Relaxed structures: P63/mmc Ti(0001) on Cm ScAl3N4(010) [wurtzite (11-20)]

8 cells of Ti(0001) on 1 of ScAl3N4(010), with [11-20] along [001]; the film is strained by −0.4% and −4.6% in the plane and +1.4% along its normal. The learned potential PET-MAD placed the film on the substrate, for up to three pairs of terminations. DFT then relaxed up to 6 Å on each side of the interface, with the rest of the substrate held and the rest of the film rigid, and the same atoms of each slab alone.

The strained slab of P63/mmc Ti(0001) alone (Ti40), relaxed in r2SCAN+rVV10:
40
Lattice="5.592 0 0 0.0003 10.1111 0 0 0 22.4" pbc="T T F"
Ti 1.336 1.498 6.604
Ti 4.131 1.5 6.61
Ti 2.735 4.026 6.605
Ti 5.529 4.028 6.609
Ti 1.335 6.555 6.607
Ti 4.131 6.556 6.608
Ti 2.733 9.083 6.607
Ti 5.531 9.082 6.607
Ti 2.732 0.556 8.802
Ti 5.53 0.556 8.801
Ti 1.336 3.083 8.799
Ti 4.131 3.085 8.804
Ti 2.733 5.611 8.8
Ti 5.529 5.613 8.802
Ti 1.336 8.138 8.802
Ti 4.131 8.141 8.801
Ti 1.337 1.534 11.201
Ti 4.133 1.534 11.201
Ti 2.735 4.062 11.201
Ti 5.531 4.062 11.201
Ti 1.337 6.59 11.201
Ti 4.133 6.59 11.201
Ti 2.735 9.118 11.201
Ti 5.531 9.118 11.201
Ti 2.731 0.578 13.582
Ti 5.527 0.578 13.582
Ti 1.333 3.106 13.582
Ti 4.129 3.106 13.582
Ti 2.732 5.634 13.582
Ti 5.527 5.634 13.582
Ti 1.334 8.162 13.582
Ti 4.13 8.162 13.582
Ti 1.33 1.506 15.791
Ti 4.126 1.506 15.791
Ti 2.728 4.034 15.791
Ti 5.524 4.034 15.791
Ti 1.33 6.562 15.791
Ti 4.127 6.562 15.791
Ti 2.728 9.09 15.791
Ti 5.524 9.09 15.791
